Relaxed structures from a DFT study of interstitial B at the Σ3 (111)[1-10] symmetric tilt grain boundary in bcc Mo; one B atom per 0.17 nm² of boundary, pulled along its normal at 0 K with the lateral lattice held, 30-site bicrystal 4.5 Å across at its narrowest with boundaries 14 Å apart

They can include metastable forms, forms that only their symmetry keeps from distorting, and reference structures, such as a clean host or a free molecule. Many lattices were held, and may come from another functional. Learned potentials proposed many of the starting structures, and made any amorphous part.

A periodic cell (2 B and 30 Mo atoms), relaxed in r2SCAN with the lattice held, which leaves a compressive stress of 11.4 GPa along z:
32
Lattice="4.4621 0 0 2.2311 3.8643 0 0 0 27.8502" pbc="T T T"
Mo 3.347 1.933 0.014
B 5.598 3.203 0.014
Mo 1.113 0.648 1.26
Mo 5.575 3.224 2.127
Mo 3.344 1.936 2.955
Mo 1.113 0.648 3.861
Mo 5.575 3.224 4.778
Mo 3.344 1.936 5.632
Mo 1.113 0.648 6.535
Mo 5.575 3.224 7.418
Mo 3.344 1.936 8.321
Mo 1.114 0.648 9.176
Mo 5.575 3.224 10.093
Mo 3.344 1.936 10.998
Mo 1.114 0.647 11.826
Mo 5.577 3.223 12.694
B 1.059 0.664 13.939
Mo 3.342 1.935 13.939
Mo 5.579 3.22 15.185
Mo 1.117 0.644 16.052
Mo 3.347 1.932 16.881
Mo 5.578 3.22 17.786
Mo 1.117 0.644 18.703
Mo 3.348 1.932 19.557
Mo 5.579 3.22 20.46
Mo 1.116 0.644 21.343
Mo 3.347 1.932 22.246
Mo 5.578 3.22 23.1
Mo 1.116 0.644 24.018
Mo 3.347 1.932 24.923
Mo 5.578 3.221 25.751
Mo 1.116 0.645 26.619

A periodic cell (2 B and 30 Mo atoms), relaxed in r2SCAN with the lattice held, which leaves a tensile stress of 2.2 GPa along z:
32
Lattice="4.4621 0 0 2.2311 3.8643 0 0 0 28.6857" pbc="T T T"
Mo 3.346 1.931 0.012
B 5.585 3.221 0.014
Mo 1.114 0.64 1.285
Mo 5.576 3.217 2.178
Mo 3.345 1.928 3.062
Mo 1.114 0.641 3.963
Mo 5.576 3.216 4.919
Mo 3.345 1.929 5.797
Mo 1.114 0.64 6.733
Mo 5.576 3.217 7.638
Mo 3.345 1.928 8.573
Mo 1.114 0.64 9.451
Mo 5.576 3.216 10.407
Mo 3.345 1.929 11.309
Mo 1.114 0.64 12.192
Mo 5.576 3.216 13.085
B 1.111 0.647 14.357
Mo 3.345 1.931 14.358
Mo 5.575 3.22 15.627
Mo 1.113 0.644 16.522
Mo 3.344 1.932 17.404
Mo 5.575 3.22 18.306
Mo 1.113 0.644 19.262
Mo 3.344 1.932 20.14
Mo 5.575 3.221 21.076
Mo 1.113 0.644 21.981
Mo 3.345 1.933 22.916
Mo 5.576 3.221 23.795
Mo 1.114 0.645 24.75
Mo 3.345 1.933 25.652
Mo 5.576 3.221 26.535
Mo 1.114 0.645 27.429

A periodic cell (2 B and 30 Mo atoms), relaxed in r2SCAN with the lattice held, which leaves a tensile stress of 13.2 GPa along z:
32
Lattice="4.4621 0 0 2.2311 3.8643 0 0 0 29.5212" pbc="T T T"
Mo 3.346 1.939 0.01
B 5.579 3.23 0.012
Mo 1.115 0.648 1.304
Mo 5.578 3.224 2.226
Mo 3.346 1.937 3.156
Mo 1.115 0.648 4.07
Mo 5.577 3.225 5.056
Mo 3.346 1.936 5.962
Mo 1.115 0.648 6.928
Mo 5.577 3.225 7.857
Mo 3.346 1.936 8.822
Mo 1.115 0.649 9.729
Mo 5.578 3.225 10.715
Mo 3.346 1.937 11.629
Mo 1.115 0.649 12.558
Mo 5.577 3.224 13.48
B 1.116 0.659 14.773
Mo 3.347 1.939 14.774
Mo 5.577 3.227 16.064
Mo 1.115 0.651 16.987
Mo 3.346 1.939 17.916
Mo 5.577 3.227 18.831
Mo 1.115 0.651 19.816
Mo 3.346 1.939 20.723
Mo 5.577 3.227 21.688
Mo 1.114 0.651 22.617
Mo 3.345 1.939 23.583
Mo 5.576 3.228 24.49
Mo 1.115 0.651 25.475
Mo 3.345 1.94 26.39
Mo 5.577 3.227 27.319
Mo 1.114 0.651 28.242

A periodic cell (2 B and 30 Mo atoms), relaxed in r2SCAN with the lattice held, which leaves a tensile stress of 21.6 GPa along z:
32
Lattice="4.4621 0 0 2.2311 3.8643 0 0 0 30.3567" pbc="T T T"
Mo 3.349 1.94 -0.002
B 5.587 3.23 0.009
Mo 1.115 0.65 1.323
Mo 5.578 3.226 2.271
Mo 3.347 1.938 3.243
Mo 1.116 0.65 4.18
Mo 5.578 3.226 5.192
Mo 3.347 1.938 6.128
Mo 1.116 0.65 7.122
Mo 5.578 3.226 8.076
Mo 3.347 1.938 9.07
Mo 1.116 0.65 10.006
Mo 5.578 3.226 11.017
Mo 3.347 1.937 11.955
Mo 1.116 0.649 12.927
Mo 5.579 3.225 13.876
B 1.112 0.651 15.19
Mo 3.348 1.94 15.201
Mo 5.58 3.231 16.496
Mo 1.117 0.654 17.452
Mo 3.349 1.943 18.42
Mo 5.58 3.23 19.361
Mo 1.118 0.654 20.369
Mo 3.349 1.942 21.307
Mo 5.58 3.23 22.3
Mo 1.118 0.654 23.255
Mo 3.349 1.942 24.249
Mo 5.58 3.23 25.186
Mo 1.118 0.654 26.195
Mo 3.35 1.942 27.135
Mo 5.581 3.23 28.103
Mo 1.118 0.654 29.059

A periodic cell (2 B and 30 Mo atoms), relaxed in r2SCAN with the lattice held, which leaves a tensile stress of 27.2 GPa along z:
32
Lattice="4.4621 0 0 2.2311 3.8643 0 0 0 31.1922" pbc="T T T"
Mo 1.123 0.649 1.38
Mo 5.586 3.225 2.304
Mo 3.355 1.937 3.344
Mo 1.124 0.648 4.287
Mo 5.586 3.225 5.349
Mo 3.355 1.937 6.295
Mo 1.124 0.648 7.327
Mo 5.586 3.225 8.283
Mo 3.355 1.936 9.315
Mo 1.124 0.648 10.261
Mo 5.586 3.225 11.323
Mo 3.355 1.936 12.266
Mo 1.124 0.649 13.307
Mo 5.585 3.225 14.23
B 1.122 0.65 15.624
Mo 3.349 1.939 15.849
Mo 5.579 3.227 16.9
Mo 1.118 0.651 17.957
Mo 3.348 1.939 18.904
Mo 5.58 3.227 19.922
Mo 1.117 0.65 20.906
Mo 3.349 1.939 21.913
Mo 5.579 3.227 22.891
Mo 1.118 0.65 23.912
Mo 3.348 1.938 24.89
Mo 5.579 3.226 25.897
Mo 1.117 0.65 26.881
Mo 3.349 1.938 27.898
Mo 5.58 3.227 28.846
Mo 1.118 0.65 29.902
Mo 3.349 1.939 30.954
B 5.581 3.226 31.178

A periodic cell (2 B and 30 Mo atoms), relaxed in r2SCAN with the lattice held, which leaves a tensile stress of 31.1 GPa along z:
32
Lattice="4.4621 0 0 2.2311 3.8643 0 0 0 32.0277" pbc="T T T"
Mo 1.117 0.641 1.41
Mo 5.579 3.217 2.34
Mo 3.348 1.928 3.441
Mo 1.117 0.64 4.384
Mo 5.579 3.216 5.497
Mo 3.348 1.928 6.45
Mo 1.118 0.641 7.528
Mo 5.579 3.217 8.491
Mo 3.349 1.929 9.569
Mo 1.118 0.64 10.522
Mo 5.581 3.217 11.635
Mo 3.349 1.929 12.578
Mo 1.118 0.642 13.679
Mo 5.581 3.217 14.609
B 1.122 0.661 16.063
Mo 3.352 1.944 16.416
Mo 5.583 3.231 17.342
Mo 1.121 0.656 18.461
Mo 3.352 1.944 19.401
Mo 5.583 3.233 20.479
Mo 1.121 0.656 21.455
Mo 3.352 1.944 22.52
Mo 5.583 3.232 23.488
Mo 1.121 0.656 24.559
Mo 3.352 1.944 25.526
Mo 5.583 3.232 26.591
Mo 1.121 0.656 27.567
Mo 3.352 1.944 28.645
Mo 5.583 3.232 29.585
Mo 1.121 0.656 30.704
Mo 3.352 1.944 31.631
B 5.583 3.235 31.984

A periodic cell (2 B and 30 Mo atoms), relaxed in r2SCAN with the lattice held, which leaves a tensile stress of 34.1 GPa along z:
32
Lattice="4.4621 0 0 2.2311 3.8643 0 0 0 32.8632" pbc="T T T"
Mo 1.118 0.648 1.471
Mo 5.579 3.224 2.409
Mo 3.349 1.936 3.57
Mo 1.118 0.647 4.503
Mo 5.58 3.223 5.661
Mo 3.35 1.935 6.615
Mo 1.119 0.647 7.737
Mo 5.582 3.223 8.706
Mo 3.351 1.934 9.828
Mo 1.121 0.645 10.782
Mo 5.583 3.221 11.941
Mo 3.352 1.933 12.874
Mo 1.122 0.645 14.034
Mo 5.584 3.221 14.973
B 1.121 0.65 16.527
Mo 3.355 1.936 16.998
Mo 5.585 3.223 17.805
Mo 1.123 0.647 18.981
Mo 3.354 1.935 19.898
Mo 5.586 3.223 21.041
Mo 1.123 0.646 22.013
Mo 3.354 1.934 23.127
Mo 5.585 3.222 24.096
Mo 1.122 0.646 25.21
Mo 3.352 1.934 26.179
Mo 5.583 3.222 27.294
Mo 1.12 0.646 28.266
Mo 3.35 1.934 29.409
Mo 5.581 3.222 30.325
Mo 1.118 0.645 31.502
Mo 3.349 1.933 32.307
B 5.577 3.218 32.781

A periodic cell (2 B and 30 Mo atoms), relaxed in r2SCAN with the lattice held, which leaves a tensile stress of 35.1 GPa along z:
32
Lattice="4.4621 0 0 2.2311 3.8643 0 0 0 33.281" pbc="T T T"
Mo 1.112 0.623 1.521
Mo 5.577 3.204 2.465
Mo 3.344 1.913 3.643
Mo 1.114 0.626 4.57
Mo 5.575 3.201 5.746
Mo 3.344 1.914 6.698
Mo 1.113 0.625 7.84
Mo 5.576 3.202 8.808
Mo 3.345 1.914 9.951
Mo 1.114 0.626 10.902
Mo 5.577 3.203 12.078
Mo 3.345 1.914 13.005
Mo 1.116 0.629 14.183
Mo 5.577 3.201 15.127
B 1.13 0.673 16.79
Mo 3.359 1.946 17.309
Mo 5.588 3.231 18.049
Mo 1.127 0.656 19.253
Mo 3.358 1.944 20.148
Mo 5.59 3.233 21.325
Mo 1.128 0.656 22.293
Mo 3.359 1.945 23.43
Mo 5.591 3.233 24.402
Mo 1.128 0.658 25.533
Mo 3.36 1.944 26.504
Mo 5.59 3.233 27.641
Mo 1.128 0.657 28.61
Mo 3.36 1.945 29.786
Mo 5.59 3.233 30.682
Mo 1.127 0.654 31.885
Mo 3.359 1.946 32.629
B 5.6 3.253 33.146

A periodic cell (2 B and 30 Mo atoms), relaxed in PBEsol with the lattice held, which leaves a compressive stress of 9.4 GPa along z:
32
Lattice="4.4291 0 0 2.2146 3.8357 0 0 0 27.6444" pbc="T T T"
Mo 3.285 1.895 0.005
B 6.104 3.523 0.005
Mo 1.118 0.644 1.267
Mo 5.532 3.193 2.041
Mo 3.323 1.917 2.902
Mo 1.105 0.637 3.83
Mo 5.531 3.192 4.699
Mo 3.321 1.916 5.583
Mo 1.104 0.636 6.467
Mo 5.535 3.193 7.366
Mo 3.319 1.914 8.249
Mo 1.108 0.637 9.133
Mo 5.534 3.192 10.002
Mo 3.316 1.912 10.931
Mo 1.107 0.636 11.79
Mo 5.521 3.185 12.566
B 0.537 0.308 13.827
Mo 3.353 1.934 13.827
Mo 5.521 3.186 15.089
Mo 1.107 0.637 15.864
Mo 3.316 1.913 16.724
Mo 5.534 3.193 17.653
Mo 1.108 0.638 18.522
Mo 3.318 1.915 19.406
Mo 5.535 3.194 20.289
Mo 1.105 0.637 21.188
Mo 3.321 1.916 22.072
Mo 5.532 3.193 22.956
Mo 1.106 0.637 23.825
Mo 3.323 1.918 24.753
Mo 5.533 3.193 25.614
Mo 1.119 0.645 26.388

A periodic cell (2 B and 30 Mo atoms), relaxed in PBEsol with the lattice held, which leaves a tensile stress of 3.3 GPa along z:
32
Lattice="4.4291 0 0 2.2146 3.8357 0 0 0 28.4737" pbc="T T T"
Mo 3.284 1.901 0.007
B 6.003 3.472 0.006
Mo 1.099 0.639 1.288
Mo 5.527 3.195 2.118
Mo 3.314 1.918 3.009
Mo 1.098 0.638 3.934
Mo 5.523 3.193 4.849
Mo 3.313 1.917 5.751
Mo 1.098 0.638 6.662
Mo 5.526 3.194 7.586
Mo 3.311 1.915 8.497
Mo 1.101 0.639 9.4
Mo 5.527 3.194 10.314
Mo 3.31 1.914 11.239
Mo 1.098 0.637 12.13
Mo 5.526 3.194 12.96
B 0.622 0.362 14.243
Mo 3.342 1.933 14.243
Mo 5.527 3.195 15.525
Mo 1.099 0.639 16.355
Mo 3.311 1.916 17.246
Mo 5.528 3.196 18.171
Mo 1.102 0.641 19.086
Mo 3.313 1.917 19.988
Mo 5.528 3.196 20.899
Mo 1.1 0.639 21.823
Mo 3.314 1.918 22.734
Mo 5.525 3.194 23.636
Mo 1.099 0.639 24.551
Mo 3.316 1.919 25.476
Mo 5.528 3.195 26.367
Mo 1.099 0.639 27.197

A periodic cell (2 B and 30 Mo atoms), relaxed in PBEsol with the lattice held, which leaves a tensile stress of 13.2 GPa along z:
32
Lattice="4.4291 0 0 2.2146 3.8357 0 0 0 29.303" pbc="T T T"
Mo 3.313 1.916 0.009
B 5.538 3.203 0.009
Mo 1.097 0.636 1.295
Mo 5.526 3.193 2.212
Mo 3.312 1.915 3.124
Mo 1.097 0.636 4.041
Mo 5.526 3.194 5.015
Mo 3.311 1.915 5.917
Mo 1.097 0.636 6.872
Mo 5.526 3.194 7.797
Mo 3.311 1.915 8.751
Mo 1.096 0.636 9.653
Mo 5.525 3.193 10.628
Mo 3.311 1.915 11.544
Mo 1.096 0.636 12.457
Mo 5.525 3.193 13.373
B 1.097 0.638 14.66
Mo 3.311 1.915 14.66
Mo 5.523 3.193 15.947
Mo 1.094 0.636 16.864
Mo 3.309 1.915 17.776
Mo 5.524 3.193 18.692
Mo 1.094 0.636 19.667
Mo 3.309 1.915 20.569
Mo 5.524 3.193 21.524
Mo 1.095 0.636 22.449
Mo 3.31 1.915 23.404
Mo 5.524 3.193 24.305
Mo 1.095 0.636 25.28
Mo 3.31 1.915 26.196
Mo 5.525 3.194 27.109
Mo 1.095 0.636 28.025

A periodic cell (2 B and 30 Mo atoms), relaxed in PBEsol with the lattice held, which leaves a tensile stress of 22.0 GPa along z:
32
Lattice="4.4291 0 0 2.2146 3.8357 0 0 0 30.1324" pbc="T T T"
Mo 3.312 1.912 0.001
B 5.541 3.191 0.002
Mo 1.095 0.633 1.311
Mo 5.524 3.19 2.254
Mo 3.309 1.911 3.208
Mo 1.095 0.631 4.146
Mo 5.523 3.188 5.147
Mo 3.309 1.909 6.075
Mo 1.094 0.631 7.062
Mo 5.524 3.187 8.009
Mo 3.309 1.909 8.996
Mo 1.094 0.631 9.924
Mo 5.524 3.188 10.924
Mo 3.309 1.91 11.863
Mo 1.095 0.632 12.817
Mo 5.524 3.19 13.761
B 1.095 0.633 15.069
Mo 3.31 1.912 15.069
Mo 5.523 3.191 16.377
Mo 1.095 0.634 17.32
Mo 3.309 1.913 18.275
Mo 5.524 3.192 19.213
Mo 1.094 0.636 20.214
Mo 3.309 1.915 21.142
Mo 5.524 3.193 22.129
Mo 1.094 0.636 23.075
Mo 3.309 1.914 24.062
Mo 5.523 3.193 24.99
Mo 1.095 0.635 25.991
Mo 3.309 1.913 26.929
Mo 5.523 3.191 27.883
Mo 1.093 0.634 28.828

A periodic cell (2 B and 30 Mo atoms), relaxed in PBEsol with the lattice held, which leaves a tensile stress of 28.2 GPa along z:
32
Lattice="4.4291 0 0 2.2146 3.8357 0 0 0 30.9617" pbc="T T T"
Mo 1.096 0.634 1.351
Mo 5.524 3.19 2.288
Mo 3.31 1.913 3.303
Mo 1.095 0.634 4.252
Mo 5.524 3.191 5.297
Mo 3.31 1.913 6.237
Mo 1.095 0.635 7.266
Mo 5.524 3.192 8.216
Mo 3.31 1.913 9.244
Mo 1.095 0.635 10.184
Mo 5.525 3.192 11.229
Mo 3.31 1.913 12.179
Mo 1.096 0.635 13.192
Mo 5.524 3.192 14.13
B 1.105 0.634 15.493
Mo 3.317 1.915 15.646
Mo 5.531 3.194 16.788
Mo 1.102 0.637 17.801
Mo 3.316 1.915 18.767
Mo 5.531 3.194 19.754
Mo 1.101 0.636 20.752
Mo 3.316 1.915 21.731
Mo 5.53 3.193 22.721
Mo 1.101 0.636 23.718
Mo 3.316 1.914 24.708
Mo 5.53 3.193 25.687
Mo 1.101 0.635 26.685
Mo 3.316 1.914 27.674
Mo 5.53 3.192 28.637
Mo 1.101 0.635 29.654
Mo 3.316 1.912 30.783
B 5.53 3.185 30.948

A periodic cell (2 B and 30 Mo atoms), relaxed in PBEsol with the lattice held, which leaves a tensile stress of 32.1 GPa along z:
32
Lattice="4.4291 0 0 2.2146 3.8357 0 0 0 31.791" pbc="T T T"
Mo 1.091 0.628 1.381
Mo 5.521 3.185 2.329
Mo 3.305 1.907 3.401
Mo 1.092 0.628 4.351
Mo 5.52 3.185 5.448
Mo 3.306 1.907 6.393
Mo 1.091 0.628 7.464
Mo 5.52 3.185 8.419
Mo 3.306 1.907 9.49
Mo 1.09 0.628 10.436
Mo 5.52 3.186 11.531
Mo 3.305 1.907 12.483
Mo 1.091 0.629 13.555
Mo 5.519 3.187 14.503
B 1.116 0.627 15.919
Mo 3.322 1.91 16.239
Mo 5.535 3.19 17.216
Mo 1.106 0.632 18.301
Mo 3.321 1.911 19.256
Mo 5.536 3.19 20.315
Mo 1.107 0.633 21.291
Mo 3.322 1.911 22.342
Mo 5.537 3.19 23.305
Mo 1.108 0.633 24.368
Mo 3.323 1.911 25.33
Mo 5.537 3.19 26.382
Mo 1.109 0.633 27.358
Mo 3.324 1.912 28.417
Mo 5.538 3.191 29.371
Mo 1.109 0.633 30.458
Mo 3.325 1.913 31.429
B 5.546 3.195 31.753

A periodic cell (2 B and 30 Mo atoms), relaxed in PBEsol with the lattice held, which leaves a tensile stress of 35.3 GPa along z:
32
Lattice="4.4291 0 0 2.2146 3.8357 0 0 0 32.6204" pbc="T T T"
Mo 1.098 0.621 1.42
Mo 5.525 3.177 2.383
Mo 3.31 1.897 3.511
Mo 1.096 0.619 4.459
Mo 5.525 3.175 5.603
Mo 3.311 1.896 6.552
Mo 1.095 0.616 7.666
Mo 5.524 3.173 8.629
Mo 3.31 1.894 9.743
Mo 1.095 0.614 10.692
Mo 5.524 3.171 11.836
Mo 3.309 1.892 12.784
Mo 1.095 0.615 13.913
Mo 5.524 3.167 14.875
B 1.102 0.661 16.359
Mo 3.313 1.922 16.792
Mo 5.528 3.196 17.662
Mo 1.099 0.639 18.804
Mo 3.314 1.918 19.752
Mo 5.528 3.196 20.868
Mo 1.099 0.638 21.839
Mo 3.313 1.916 22.946
Mo 5.528 3.195 23.904
Mo 1.099 0.637 25.012
Mo 3.313 1.915 25.969
Mo 5.528 3.193 27.076
Mo 1.099 0.635 28.048
Mo 3.313 1.913 29.164
Mo 5.528 3.191 30.111
Mo 1.099 0.634 31.254
Mo 3.313 1.913 32.123
B 5.525 3.189 32.556

A periodic cell (2 B and 30 Mo atoms), relaxed in RPBE with the lattice held, which leaves a compressive stress of 8.1 GPa along z:
32
Lattice="4.4933 0 0 2.2466 3.8913 0 0 0 28.0449" pbc="T T T"
Mo 3.388 2.041 0.011
B 5.636 2.561 0.011
Mo 1.14 0.659 1.295
Mo 5.632 3.269 2.062
Mo 3.385 1.968 2.949
Mo 1.139 0.675 3.892
Mo 5.631 3.27 4.77
Mo 3.385 1.97 5.668
Mo 1.137 0.673 6.564
Mo 5.631 3.267 7.48
Mo 3.384 1.971 8.376
Mo 1.14 0.675 9.273
Mo 5.632 3.27 10.152
Mo 3.381 1.97 11.095
Mo 1.138 0.676 11.981
Mo 5.617 3.263 12.748
B 0.524 0.324 14.033
Mo 3.442 2.008 14.033
Mo 5.616 3.262 15.318
Mo 1.137 0.675 16.085
Mo 3.38 1.969 16.972
Mo 5.631 3.27 17.914
Mo 1.138 0.675 18.793
Mo 3.382 1.971 19.69
Mo 5.629 3.267 20.586
Mo 1.135 0.674 21.502
Mo 3.383 1.971 22.399
Mo 5.63 3.271 23.296
Mo 1.137 0.676 24.175
Mo 3.384 1.969 25.117
Mo 5.631 3.27 26.004
Mo 1.139 0.66 26.77

A periodic cell (2 B and 30 Mo atoms), relaxed in RPBE with the lattice held, which leaves a tensile stress of 3.3 GPa along z:
32
Lattice="4.4933 0 0 2.2466 3.8913 0 0 0 28.8862" pbc="T T T"
Mo 3.382 2.036 0.012
B 5.628 2.632 0.011
Mo 1.134 0.665 1.318
Mo 5.626 3.259 2.136
Mo 3.379 1.961 3.057
Mo 1.132 0.667 3.997
Mo 5.625 3.263 4.921
Mo 3.379 1.961 5.838
Mo 1.132 0.664 6.761
Mo 5.625 3.259 7.703
Mo 3.378 1.962 8.627
Mo 1.135 0.667 9.544
Mo 5.627 3.261 10.468
Mo 3.378 1.963 11.408
Mo 1.132 0.666 12.329
Mo 5.625 3.262 13.146
B 0.587 0.356 14.453
Mo 3.441 2.004 14.452
Mo 5.626 3.264 15.763
Mo 1.133 0.669 16.578
Mo 3.38 1.965 17.5
Mo 5.629 3.264 18.44
Mo 1.137 0.67 19.364
Mo 3.379 1.965 20.281
Mo 5.626 3.262 21.205
Mo 1.133 0.667 22.146
Mo 3.38 1.964 23.07
Mo 5.626 3.266 23.987
Mo 1.133 0.67 24.911
Mo 3.38 1.964 25.851
Mo 5.626 3.261 26.773
Mo 1.134 0.667 27.588

A periodic cell (2 B and 30 Mo atoms), relaxed in RPBE with the lattice held, which leaves a tensile stress of 12.5 GPa along z:
32
Lattice="4.4933 0 0 2.2466 3.8913 0 0 0 29.7276" pbc="T T T"
Mo 3.38 2.001 0.006
B 5.625 2.757 0.007
Mo 1.132 0.668 1.329
Mo 5.625 3.247 2.208
Mo 3.378 1.952 3.16
Mo 1.13 0.656 4.098
Mo 5.624 3.253 5.07
Mo 3.377 1.951 6.001
Mo 1.13 0.653 6.962
Mo 5.623 3.248 7.916
Mo 3.376 1.951 8.877
Mo 1.133 0.656 9.807
Mo 5.624 3.249 10.78
Mo 3.376 1.951 11.718
Mo 1.127 0.654 12.669
Mo 5.633 3.256 13.55
B 0.705 0.41 14.869
Mo 3.42 1.978 14.871
Mo 5.64 3.26 16.195
Mo 1.135 0.658 17.071
Mo 3.383 1.956 18.024
Mo 5.631 3.253 18.961
Mo 1.14 0.661 19.934
Mo 3.383 1.956 20.865
Mo 5.629 3.253 21.826
Mo 1.137 0.658 22.779
Mo 3.384 1.955 23.74
Mo 5.63 3.257 24.671
Mo 1.136 0.66 25.644
Mo 3.384 1.955 26.581
Mo 5.631 3.25 27.533
Mo 1.137 0.67 28.411

A periodic cell (2 B and 30 Mo atoms), relaxed in RPBE with the lattice held, which leaves a tensile stress of 19.7 GPa along z:
32
Lattice="4.4933 0 0 2.2466 3.8913 0 0 0 30.5689" pbc="T T T"
Mo 3.367 1.936 0.004
B 5.61 3.234 0.008
Mo 1.123 0.639 1.332
Mo 5.615 3.233 2.283
Mo 3.369 1.936 3.262
Mo 1.122 0.639 4.209
Mo 5.616 3.233 5.228
Mo 3.369 1.936 6.167
Mo 1.122 0.639 7.17
Mo 5.615 3.233 8.129
Mo 3.369 1.936 9.133
Mo 1.122 0.639 10.072
Mo 5.615 3.233 11.09
Mo 3.369 1.936 12.038
Mo 1.122 0.639 13.017
Mo 5.615 3.233 13.968
B 1.124 0.637 15.292
Mo 3.369 1.934 15.296
Mo 5.613 3.23 16.615
Mo 1.12 0.636 17.568
Mo 3.367 1.933 18.546
Mo 5.613 3.231 19.494
Mo 1.12 0.637 20.512
Mo 3.367 1.934 21.451
Mo 5.613 3.231 22.455
Mo 1.12 0.637 23.415
Mo 3.366 1.934 24.418
Mo 5.613 3.232 25.357
Mo 1.12 0.638 26.375
Mo 3.367 1.935 27.323
Mo 5.613 3.233 28.301
Mo 1.121 0.638 29.254

A periodic cell (2 B and 30 Mo atoms), relaxed in RPBE with the lattice held, which leaves a tensile stress of 25.0 GPa along z:
32
Lattice="4.4933 0 0 2.2466 3.8913 0 0 0 31.4103" pbc="T T T"
B 5.614 3.235 0.003
Mo 1.122 0.643 1.397
Mo 5.616 3.238 2.332
Mo 3.369 1.941 3.37
Mo 1.123 0.644 4.332
Mo 5.616 3.239 5.388
Mo 3.37 1.942 6.352
Mo 1.122 0.645 7.379
Mo 5.616 3.239 8.366
Mo 3.368 1.942 9.385
Mo 1.122 0.645 10.368
Mo 5.615 3.239 11.389
Mo 3.368 1.942 12.387
Mo 1.121 0.644 13.374
Mo 5.615 3.238 14.408
Mo 3.366 1.94 15.54
B 1.111 0.641 15.71
Mo 5.608 3.236 17.097
Mo 1.114 0.642 18.035
Mo 3.36 1.938 19.071
Mo 5.607 3.235 20.035
Mo 1.113 0.64 21.087
Mo 3.36 1.937 22.053
Mo 5.607 3.234 23.075
Mo 1.113 0.64 24.068
Mo 3.36 1.936 25.083
Mo 5.607 3.234 26.071
Mo 1.113 0.639 27.088
Mo 3.361 1.937 28.092
Mo 5.607 3.234 29.073
Mo 1.114 0.641 30.114
Mo 3.364 1.939 31.219

A periodic cell (2 B and 30 Mo atoms), relaxed in RPBE with the lattice held, which leaves a tensile stress of 28.6 GPa along z:
32
Lattice="4.4933 0 0 2.2466 3.8913 0 0 0 32.2516" pbc="T T T"
B 5.638 3.265 -0.001
Mo 1.1 0.625 1.446
Mo 5.596 3.223 2.394
Mo 3.349 1.925 3.485
Mo 1.102 0.629 4.459
Mo 5.596 3.223 5.551
Mo 3.35 1.928 6.539
Mo 1.104 0.632 7.585
Mo 5.598 3.227 8.608
Mo 3.351 1.93 9.63
Mo 1.106 0.635 10.664
Mo 5.599 3.228 11.682
Mo 3.354 1.933 12.737
Mo 1.108 0.636 13.719
Mo 5.601 3.23 14.821
Mo 3.355 1.933 15.8
B 1.11 0.638 16.129
Mo 5.615 3.243 17.567
Mo 1.122 0.649 18.518
Mo 3.369 1.946 19.604
Mo 5.616 3.244 20.582
Mo 1.123 0.65 21.669
Mo 3.37 1.947 22.661
Mo 5.617 3.244 23.702
Mo 1.124 0.651 24.729
Mo 3.371 1.948 25.747
Mo 5.617 3.244 26.785
Mo 1.126 0.652 27.8
Mo 3.372 1.948 28.859
Mo 5.619 3.245 29.837
Mo 1.124 0.651 30.945
Mo 3.375 1.952 31.906

A periodic cell (2 B and 30 Mo atoms), relaxed in RPBE with the lattice held, which leaves a tensile stress of 21.5 GPa along z:
32
Lattice="4.4933 0 0 2.2466 3.8913 0 0 0 33.093" pbc="T T T"
Mo 0.282 0.16 2.021
Mo 4.705 2.714 3.011
Mo 2.46 1.418 3.95
Mo 0.212 0.12 4.938
Mo 4.717 2.72 5.929
Mo 2.459 1.417 6.915
Mo 0.217 0.122 7.886
Mo 4.7 2.711 8.898
Mo 2.459 1.417 9.874
Mo 0.205 0.115 10.88
Mo 4.707 2.714 11.84
Mo 2.441 1.406 12.869
Mo 0.218 0.123 13.791
Mo 4.694 2.707 14.798
Mo 2.508 1.445 15.687
B 6.412 3.699 16.14
Mo 6.478 3.739 18.503
Mo 2.039 1.176 19.485
Mo 4.285 2.473 20.439
Mo 6.53 3.769 21.419
Mo 2.024 1.167 22.419
Mo 4.278 2.468 23.395
Mo 6.519 3.762 24.375
Mo 2.033 1.173 25.38
Mo 4.273 2.465 26.362
Mo 6.525 3.766 27.361
Mo 2.022 1.165 28.326
Mo 4.286 2.473 29.348
Mo 6.505 3.753 30.292
Mo 2.027 1.168 31.251
Mo 4.218 2.433 32.166
B 0.416 0.239 32.703

A periodic cell (2 B and 30 Mo atoms), relaxed in RPBE with the lattice held, which leaves a tensile stress of 30.1 GPa along z:
32
Lattice="4.4933 0 0 2.2466 3.8913 0 0 0 32.6723" pbc="T T T"
B 5.64 3.257 -0.002
Mo 1.093 0.623 1.47
Mo 5.593 3.221 2.429
Mo 3.344 1.923 3.544
Mo 1.1 0.627 4.523
Mo 5.592 3.221 5.631
Mo 3.349 1.925 6.63
Mo 1.102 0.629 7.687
Mo 5.597 3.224 8.725
Mo 3.35 1.928 9.752
Mo 1.106 0.631 10.808
Mo 5.599 3.226 11.828
Mo 3.354 1.93 12.909
Mo 1.108 0.633 13.89
Mo 5.601 3.227 15.022
Mo 3.357 1.931 15.941
B 1.123 0.639 16.334
Mo 5.603 3.23 17.805
Mo 1.112 0.638 18.765
Mo 3.359 1.936 19.879
Mo 5.607 3.234 20.858
Mo 1.114 0.64 21.967
Mo 3.362 1.938 22.966
Mo 5.609 3.235 24.023
Mo 1.116 0.642 25.061
Mo 3.364 1.939 26.088
Mo 5.611 3.238 27.144
Mo 1.12 0.644 28.164
Mo 3.367 1.942 29.245
Mo 5.614 3.239 30.226
Mo 1.121 0.645 31.359
Mo 3.372 1.945 32.275
